Relaxed structures: P-3m1 Co2AlSi2(0001) on Fm-3m LaH2(111)

1 cell of Co2AlSi2(0001) on 1 of LaH2(111), with [2-1-10] along [10-1]; the film is strained by +2.9% and +2.9% in the plane and −1.0% along its normal. The learned potential PET-MAD placed the film on the substrate, for up to three pairs of terminations. DFT then relaxed up to 6 Å on each side of the interface, with the rest of the substrate held and the rest of the film rigid, and the same atoms of each slab alone.

The interface (3 Al, 6 Co, 8 H, 4 La and 6 Si atoms), relaxed in r2SCAN+rVV10:
27
Lattice="3.9957 0 0 -1.9978 3.4604 0 0 0 38.4" pbc="T T F"
H -0.004 2.307 6.84
La 1.997 3.458 7.734
H 1.988 1.149 8.453
H -0.001 0.002 10.075
La 2 1.153 10.924
H 0 2.307 11.742
H 1.998 1.153 13.373
La 0.003 2.308 14.167
H 0.005 0.001 15.015
H 0.014 2.311 16.609
La 0.018 0.004 17.473
H 2.016 1.158 17.802
Si 2.024 1.154 19.555
Co 0.021 2.311 20.168
Al 0.024 0.002 20.993
Co 2.026 1.154 21.753
Si 0.024 2.31 22.553
Si 2.031 1.152 23.974
Co 0.031 2.306 24.807
Al -1.967 3.459 25.526
Co 2.029 1.152 26.246
Si 0.029 2.308 27.079
Si 2.029 1.159 28.513
Co 0.032 2.311 29.293
Al 0.031 0.005 30.17
Co 2.031 1.157 30.798
Si 0.031 2.311 31.54

The strained slab of P-3m1 Co2AlSi2(0001) alone (3 Al, 6 Co and 6 Si atoms), relaxed in r2SCAN+rVV10:
15
Lattice="3.9957 0 0 -1.9978 3.4604 0 0 0 25.6" pbc="T T F"
Si 2.039 1.153 6.766
Co 0.044 2.304 7.516
Al -1.956 3.459 8.159
Co 2.038 1.153 9.021
Si 0.043 2.305 9.815
Si 2.038 1.15 11.232
Co 0.038 2.303 12.08
Al -1.96 3.457 12.8
Co 2.036 1.15 13.519
Si 0.036 2.306 14.352
Si 2.036 1.157 15.787
Co 0.039 2.309 16.567
Al 0.038 0.003 17.443
Co 2.038 1.155 18.072
Si 0.038 2.309 18.813
